Crystal record: Cd3PAs (P-6m2)

Cd3PAs was built from Zn3PAs (P-6m2; itself a randomly generated crystal) by replacing Zn by Cd.

VASP relaxed the cell in PBEsol, with PBE PAW potentials (P, As, Cd), a 450 eV cutoff, Gaussian smearing of 0.1 eV. A copy was also relaxed with the machine-learned potential SevenNet-l3i5.

Computing times, on virtual CPUs of a shared server
Method | k-points | One run
PBEsol (VASP) | 9×9×5 | 62 s on 1 CPU
SevenNet-l3i5 | n/a | under 1 s on 1 CPU
One run is the wall time to compute the 5-atom cell from scratch, at fixed geometry with those k-points, plus any analysis of its bands, orbitals and charges, which differs between methods.

The density of states is a broadened average over interpolated bands, and can be 20% or more from the value at the Fermi level itself. The formation energy's elemental references include orthorhombic P.

Formation energy (eV/atom): PBEsol gives 0.041, SevenNet-l3i5 gives −0.015
Volume per atom (Å³): PBEsol gives 25.05, SevenNet-l3i5 gives 25.99
Density of states at E_F (states/eV per atom): PBEsol gives 0.10

It has no band gap in PBEsol, and the states at the Fermi level are mainly As p and Cd s.

At 0 K, SevenNet-l3i5 finds it unstable, with imaginary vibration at the zone centre (down to 41i cm⁻¹). In PBEsol it is unstable against its elements.

The crystal is hexagonal (P-6m2). Its primitive cell in extended XYZ format, in Å:
5
Lattice="4.3021 0 0 -2.151 3.7257 0 0 0 7.8154" pbc="T T T"
P 0 0 3.908
Cd 2.151 1.242 3.908
Cd 0 0 1.368
Cd 0 0 6.448
As 2.151 1.242 0